Relaxed structures from a DFT study of interstitial Li at the antiphase boundary on (110) in GaP (F-43m); after sliding sideways from the ideal structure

They can include metastable forms, forms that only their symmetry keeps from distorting, and reference structures, such as a clean host or a free molecule. Many lattices were held, and may come from another functional. Learned potentials proposed many of the starting structures, and made any amorphous part.

A periodic cell with the fault and a point defect at one site (108 Ga, 1 Li and 108 P atoms, charge +1), relaxed in r2SCAN:
217
Lattice="0 10.9329 0 -11.5961 0 0 0 0 34.8195" pbc="T T T"
Ga -9.663 2.946 0.935
Ga -5.799 2.941 0.938
Ga -1.935 2.946 0.934
P -7.73 4.307 0.926
P -3.868 4.307 0.926
P -0.001 4.308 0.926
Ga -9.661 8.412 0.934
Ga -5.799 8.409 0.94
Ga -1.937 8.411 0.934
P -7.73 9.776 0.929
P -3.867 9.776 0.929
P -0.001 9.772 0.919
Ga -7.731 0.212 2.843
Ga -3.87 0.211 2.843
Ga -0.003 0.223 2.817
Ga -7.73 5.673 2.84
Ga -3.872 5.672 2.841
Ga -0.002 5.678 2.838
P -9.664 1.578 2.887
P -5.801 1.578 2.892
P -1.938 1.578 2.887
P -9.662 7.037 2.881
P -5.801 7.042 2.892
P -1.94 7.036 2.881
P -0.006 9.742 4.71
Ga -9.671 2.965 4.811
Ga -5.804 2.96 4.822
Ga -1.937 2.966 4.811
P -7.736 4.319 4.773
P -3.872 4.319 4.773
P -0.006 4.322 4.768
Ga -9.645 8.411 4.809
Ga -5.804 8.429 4.819
Ga -1.962 8.41 4.809
P -7.734 9.792 4.774
P -3.873 9.791 4.773
Ga -0.007 0.011 6.674
P -9.668 1.509 6.743
P -1.944 1.51 6.743
P -9.667 6.98 6.747
P -5.806 6.985 6.747
P -1.943 6.979 6.746
Ga -7.73 0.086 6.788
Ga -3.881 0.086 6.787
P -5.805 1.515 6.751
Ga -7.734 5.566 6.771
Ga -3.877 5.566 6.771
Ga -0.006 5.574 6.759
Ga -7.695 4.059 8.644
Ga -3.924 4.06 8.645
Ga -0.009 4.079 8.636
Ga -0.007 9.447 8.631
Ga -7.733 9.484 8.637
Ga -3.877 9.483 8.636
P -9.64 2.62 8.68
P -5.808 2.587 8.685
P -1.98 2.625 8.68
P -9.663 8.059 8.676
P -5.805 8.061 8.678
P -1.947 8.059 8.676
Li -0.023 1.262 8.782
Ga -5.806 1.152 10.618
Ga -9.669 6.619 10.61
Ga -5.806 6.627 10.612
Ga -1.941 6.619 10.609
Ga -9.614 1.148 10.662
Ga -2 1.149 10.665
P -7.736 5.261 10.667
P -3.875 5.262 10.667
P -0.007 5.26 10.668
P -7.72 10.701 10.662
P -3.891 10.701 10.661
P -0.008 10.714 10.673
P -5.803 2.531 12.547
P -9.665 7.996 12.544
P -1.941 7.996 12.544
P -9.664 2.541 12.562
P -1.942 2.542 12.563
Ga -7.727 3.905 12.595
Ga -3.879 3.906 12.595
Ga -0.004 3.901 12.593
P -5.803 7.994 12.551
Ga -0.005 9.343 12.623
Ga -7.731 9.361 12.601
Ga -3.874 9.36 12.601
Ga -9.66 1.163 14.509
Ga -5.8 1.165 14.5
Ga -1.94 1.163 14.509
P -7.732 5.267 14.512
P -3.868 5.267 14.511
P -0.002 5.265 14.509
Ga -9.665 6.629 14.501
Ga -5.8 6.631 14.503
Ga -1.935 6.629 14.5
P -7.731 10.732 14.511
P -3.87 10.731 14.511
P -0.002 10.738 14.511
P -9.663 2.531 16.437
P -5.798 2.53 16.433
P -1.933 2.532 16.437
Ga -7.73 3.897 16.44
Ga -3.866 3.897 16.44
Ga 0 3.897 16.439
P -9.664 7.997 16.432
P -5.798 7.997 16.435
P -1.932 7.997 16.432
Ga -7.73 9.362 16.441
Ga -3.865 9.362 16.441
Ga 0 9.362 16.441
Ga -9.66 1.161 18.381
Ga -5.796 1.162 18.379
Ga -1.932 1.161 18.381
P -11.595 5.265 18.355
P -7.729 5.264 18.356
P -3.864 5.264 18.356
Ga -9.661 6.627 18.378
Ga -5.797 6.629 18.38
Ga -1.932 6.628 18.378
P -11.594 10.731 18.356
P -7.729 10.73 18.357
P -3.864 10.73 18.357
P -9.66 2.529 20.317
P -5.795 2.528 20.316
P -1.929 2.529 20.317
Ga -11.593 3.894 20.279
Ga -7.727 3.893 20.28
Ga -3.862 3.893 20.28
P -9.66 7.995 20.316
P -5.794 7.995 20.318
P -1.929 7.994 20.316
Ga -11.593 9.359 20.28
Ga -7.727 9.359 20.281
Ga -3.862 9.359 20.281
P -11.591 5.252 22.196
P -7.726 5.251 22.197
P -3.861 5.251 22.197
P -11.592 10.718 22.195
P -7.726 10.718 22.197
P -3.861 10.717 22.197
Ga -9.659 1.143 22.254
Ga -5.793 1.142 22.253
Ga -1.929 1.143 22.253
Ga -9.658 6.609 22.253
Ga -5.793 6.609 22.254
Ga -1.928 6.609 22.253
P -9.658 2.598 24.167
P -5.793 2.597 24.167
P -1.927 2.597 24.167
Ga -11.591 4.014 24.208
Ga -7.725 4.013 24.209
Ga -3.86 4.012 24.209
P -9.658 8.064 24.166
P -5.792 8.063 24.167
P -1.927 8.063 24.166
Ga -11.591 9.48 24.207
Ga -7.725 9.479 24.209
Ga -3.859 9.479 24.209
Ga -11.591 0.095 26.049
Ga -7.726 0.094 26.05
Ga -3.86 0.094 26.05
P -9.658 1.51 26.089
P -5.793 1.51 26.09
P -1.928 1.51 26.09
Ga -11.591 5.561 26.05
Ga -7.726 5.561 26.05
Ga -3.86 5.561 26.05
P -9.658 6.976 26.089
P -5.793 6.976 26.09
P -1.928 6.977 26.09
Ga -9.658 2.964 28.005
Ga -5.794 2.964 28.005
Ga -1.929 2.964 28.005
Ga -9.658 8.43 28.004
Ga -5.793 8.43 28.005
Ga -1.929 8.431 28.005
P -11.591 4.321 28.059
P -7.726 4.322 28.061
P -3.862 4.322 28.06
P -11.591 9.787 28.058
P -7.726 9.788 28.061
P -3.862 9.789 28.061
P -9.66 1.578 29.94
P -5.795 1.579 29.941
P -1.928 1.578 29.94
P -9.66 7.043 29.939
P -5.794 7.045 29.941
P -1.929 7.044 29.939
Ga -11.592 0.213 29.976
Ga -7.727 0.214 29.979
Ga -3.862 0.214 29.979
Ga -11.593 5.678 29.978
Ga -7.727 5.68 29.978
Ga -3.862 5.68 29.978
Ga -9.66 2.946 31.879
Ga -5.796 2.945 31.88
Ga -1.931 2.946 31.878
P -11.593 4.308 31.901
P -7.728 4.31 31.901
P -3.863 4.309 31.901
Ga -9.66 8.411 31.877
Ga -5.796 8.412 31.88
Ga -1.931 8.411 31.877
P -11.593 9.774 31.897
P -7.728 9.776 31.901
P -3.863 9.776 31.901
Ga -7.73 0.211 33.818
Ga -3.864 0.211 33.818
Ga 0.001 0.211 33.812
P -9.663 1.576 33.823
P -5.797 1.576 33.823
P -1.931 1.576 33.823
Ga -11.595 5.678 33.818
Ga -7.729 5.678 33.818
Ga -3.865 5.678 33.818
P -9.662 7.043 33.822
P -5.797 7.044 33.825
P -1.932 7.043 33.822
